Relaxed surfaces of MnAlIr2 (Fm-3m)

Miller indices refer to the conventional cell with roughly a = 6.0 Å. A slab's termination, or an adsorbate's site, needn't be the most stable one. Unless it was free, the lattice is the bulk crystal's, which may come from another functional.

A (110) slab (10 Al, 20 Ir and 10 Mn atoms), relaxed in r2SCAN:
40
Lattice="7.3851 0 0 2.4617 6.9715 0 0 0 22.8476" pbc="T T F"
Mn 0 0 6.996
Mn 4.923 3.486 6.996
Al 2.462 1.743 7.128
Al 7.385 5.229 7.128
Ir 4.937 0.877 7.289
Ir 7.371 2.609 7.289
Ir 2.476 4.363 7.289
Ir 4.91 6.095 7.289
Mn 3.693 0 9.296
Ir 1.229 0.872 9.315
Al 6.154 1.743 9.296
Ir 3.694 2.614 9.315
Mn 1.231 3.486 9.296
Ir 6.153 4.358 9.315
Al 3.693 5.229 9.296
Ir 8.618 6.099 9.315
Mn 0 0 11.424
Ir 4.929 0.89 11.424
Al 2.462 1.743 11.424
Ir 7.38 2.595 11.424
Mn 4.923 3.486 11.424
Ir 2.467 4.376 11.424
Al 7.385 5.229 11.424
Ir 4.918 6.081 11.424
Ir 1.229 0.872 13.533
Ir 3.694 2.614 13.533
Ir 6.153 4.358 13.533
Ir 8.618 6.099 13.533
Mn 3.693 0 13.552
Al 6.154 1.743 13.552
Mn 1.231 3.486 13.552
Al 3.693 5.229 13.552
Ir 4.937 0.877 15.559
Ir 7.371 2.609 15.559
Ir 2.476 4.363 15.559
Ir 4.91 6.095 15.559
Al 2.462 1.743 15.72
Al 7.385 5.229 15.72
Mn 0 0 15.852
Mn 4.923 3.486 15.852

A (331) slab (16 Al, 32 Ir and 16 Mn atoms), relaxed in r2SCAN:
64
Lattice="4.2638 0 0 0 18.5986 0 0 0 25.393" pbc="T T F"
Al 0 2.795 7.353
Ir 2.132 1.38 7.696
Mn 0 18.488 7.714
Mn 2.132 9.155 7.775
Ir 0 10.525 7.765
Ir 0 7.754 8.34
Ir 2.132 17.084 8.333
Al 2.132 6.317 8.482
Al 0 15.639 8.525
Ir 0 4.879 8.931
Mn 2.132 3.481 9.04
Mn 0 12.763 9.027
Ir 2.132 14.24 9.026
Ir 2.132 11.278 9.548
Ir 0 1.941 9.679
Al 2.132 0.464 9.963
Al 0 9.768 10.002
Ir 2.132 8.302 10.335
Ir 0 17.644 10.319
Mn 0 6.83 10.637
Mn 2.132 16.143 10.641
Ir 2.132 5.379 10.964
Ir 0 14.671 11.02
Al 0 3.917 11.298
Al 2.132 13.193 11.305
Ir 2.132 2.462 11.646
Ir 0 11.779 11.648
Mn 0 0.984 12.045
Mn 2.132 10.306 11.96
Ir 0 8.823 12.348
Ir 2.132 18.116 12.353
Al 2.132 7.346 12.707
Al 0 16.648 12.686
Ir 0 5.878 13.04
Ir 2.132 15.171 13.046
Mn 2.132 4.412 13.347
Mn 0 13.688 13.433
Ir 0 2.934 13.746
Ir 2.132 12.215 13.745
Al 2.132 1.479 14.095
Al 0 10.801 14.089
Ir 0 0.017 14.428
Ir 2.132 9.323 14.373
Mn 0 7.852 14.752
Mn 2.132 17.165 14.756
Ir 2.132 6.351 15.074
Ir 0 15.693 15.058
Al 0 4.932 15.43
Al 2.132 14.226 15.392
Ir 2.132 3.455 15.713
Ir 0 12.716 15.845
Mn 0 1.916 16.351
Ir 0 9.755 16.367
Mn 2.132 11.231 16.366
Ir 2.132 0.517 16.462
Al 2.132 8.355 16.868
Al 0 17.678 16.911
Ir 0 6.91 17.06
Ir 2.132 16.24 17.052
Ir 2.132 13.47 17.629
Mn 0 14.839 17.618
Ir 0 4.015 17.698
Mn 2.132 5.506 17.679
Al 2.132 2.601 18.039

A (111) slab (4 Al, 8 Ir and 4 Mn atoms, net moment 0.9 μB), relaxed in r2SCAN with the first 6 atoms held:
16
Lattice="4.2638 0 0 -2.1319 3.6926 0 0 0 27.4027" pbc="T T F"
Ir 2.132 1.231 11.506
Mn 0 2.462 12.389
Ir 0 0 13.271
Al 2.132 1.231 14.131
Ir 0 2.462 14.992
Mn 0 0 15.874
Al 0 2.462 7.339
Ir 0 0 8.18
Mn 2.132 1.231 8.694
Ir 0 2.462 9.836
Al 0 0 10.671
Ir 2.132 1.231 16.731
Al 0 2.462 17.563
Ir 0 0 18.447
Mn 2.132 1.231 19.45
Ir 0 2.462 19.959

A (100) slab (8 Al, 16 Ir and 8 Mn atoms), relaxed in r2SCAN with the first 16 atoms held:
32
Lattice="4.2638 0 0 0 8.5347 0 0 0 24.8832" pbc="T T F"
Ir 2.132 0.011 10.176
Ir 0 2.126 10.189
Ir 2.132 4.278 10.176
Ir 0 6.394 10.189
Mn 0 0 11.691
Al 2.132 2.134 11.691
Mn 0 4.267 11.691
Al 2.132 6.401 11.691
Ir 0 2.141 13.192
Ir 2.132 4.256 13.205
Ir 0 6.408 13.192
Ir 2.132 8.524 13.205
Mn 2.132 2.13 14.707
Al 0 4.264 14.707
Mn 2.132 6.397 14.707
Al 0 8.531 14.707
Ir 2.132 0.006 7.347
Ir 0 2.148 7.318
Ir 2.132 4.273 7.347
Ir 0 6.416 7.318
Al 0 0.009 8.632
Mn 2.132 2.14 8.636
Al 0 4.276 8.632
Mn 2.132 6.408 8.636
Ir 2.132 0.007 16.272
Ir 0 2.134 16.286
Ir 2.132 4.274 16.272
Ir 0 6.401 16.286
Al 2.132 2.138 17.542
Al 2.132 6.405 17.542
Mn 0 0 17.804
Mn 0 4.268 17.804
